Relaxed crystal structures

MgPd8Zn2 (C2/m), relaxed in r2SCAN:
{"group": "C2/m", "cell": {"a": 13.701, "b": 4.001, "c": 6.198, "beta": 107.52}, "sites": [["Mg", "2a", 0, 0, 0], ["Pd", "4i", 0.1, 0, 0.4653], ["Pd", "4i", 0.1803, 0, 0.9211], ["Pd", "4i", 0.3547, 0, 0.7974], ["Pd", "4i", 0.4558, 0, 0.2718], ["Zn", "4i", 0.2758, 0, 0.3515]]}

Mg3Au2Zn (Cmmm), relaxed in r2SCAN:
{"group": "Cmmm", "cell": {"a": 4.569, "b": 13.733, "c": 3.334}, "sites": [["Mg", "2a", 0, 0, 0], ["Mg", "4i", 0, 0.3295, 0], ["Au", "4j", 0, 0.1612, 0.5], ["Zn", "2c", 0.5, 0, 0.5]]}

Mg3Au4Zn (Im-3m), relaxed in r2SCAN:
{"group": "Im-3m", "cell": {"a": 6.474}, "sites": [["Zn", "2a", 0, 0, 0], ["Mg", "6b", 0, 0.5, 0.5], ["Au", "8c", 0.25, 0.25, 0.25]]}

BaMg2Zn3 (Cmcm), relaxed in r2SCAN:
{"group": "Cmcm", "cell": {"a": 11.026, "b": 8.617, "c": 5.995}, "sites": [["Ba", "4c", 0, 0.177, 0.25], ["Mg", "8e", 0.2994, 0, 0], ["Zn", "4c", 0, 0.5992, 0.25], ["Zn", "8g", 0.1773, 0.7817, 0.25]]}

Li2Mg4Zn3 (P-3m1), relaxed in r2SCAN:
{"group": "P-3m1", "cell": {"a": 4.569, "c": 8.492}, "sites": [["Li", "2d", "1/3", "2/3", 0.2296], ["Mg", "2c", 0, 0, 0.3299], ["Mg", "2d", "1/3", "2/3", 0.8923], ["Zn", "1a", 0, 0, 0], ["Zn", "2d", "1/3", "2/3", 0.5455]]}

LiMg2Zn (Fm-3m), relaxed in r2SCAN:
{"group": "Fm-3m", "cell": {"a": 6.582}, "sites": [["Zn", "4a", 0, 0, 0], ["Li", "4b", 0.5, 0.5, 0.5], ["Mg", "8c", 0.25, 0.25, 0.25]]}

Mg3Pt3Zn2 (Immm), relaxed in r2SCAN:
{"group": "Immm", "cell": {"a": 3.645, "b": 4.057, "c": 16.441}, "sites": [["Mg", "2a", 0, 0, 0], ["Mg", "4j", 0.5, 0, 0.3761], ["Pt", "2c", 0.5, 0.5, 0], ["Pt", "4j", 0.5, 0, 0.1342], ["Zn", "4i", 0, 0, 0.2508]]}

Mg3Pt3Zn2 (P63/mcm), relaxed in r2SCAN:
{"group": "P6_3/mcm", "cell": {"a": 7.695, "c": 5.111}, "sites": [["Zn", "4d", "1/3", "2/3", 0], ["Mg", "6g", 0.2553, 0, 0.25], ["Pt", "6g", 0.605, 0, 0.25]]}

MgZnGe (P4/nmm), relaxed in PBEsol:
{"group": "P4/nmm", "origin": 2, "cell": {"a": 4.008, "c": 6.649}, "sites": [["Zn", "2a", 0.75, 0.25, 0], ["Ge", "2c", 0.25, 0.25, 0.251], ["Mg", "2c", 0.25, 0.25, 0.6577]]}
